Relaxed surfaces of AuIrTe4 (P2/m)

Miller indices refer to the conventional cell with roughly a = 5.3 Å, b = 4.1 Å, c = 7.6 Å, beta = 90.1°. A slab's termination, or an adsorbate's site, needn't be the most stable one. Unless it was free, the lattice is the bulk crystal's, which may come from another functional.

A (100) slab (3 Au, 3 Ir and 12 Te atoms), relaxed in r2SCAN+rVV10:
18
Lattice="4.0333 0 0 0 7.4531 0 0 0 27.9017" pbc="T T F"
Te 0 3.201 7.08
Te 2.017 6.118 7.34
Au 0 0.119 8.447
Ir 2.017 3.841 8.734
Te 2.017 1.415 9.689
Te 0 4.695 10.213
Te 0 2.916 12.45
Te 2.017 6.199 12.742
Au 0 0.095 13.951
Ir 2.017 3.822 13.951
Te 2.017 1.445 15.159
Te 0 4.728 15.451
Te 0 2.949 17.688
Te 2.017 6.229 18.213
Ir 2.017 3.803 19.167
Au 0 0.072 19.455
Te 2.017 1.526 20.562
Te 0 4.443 20.822
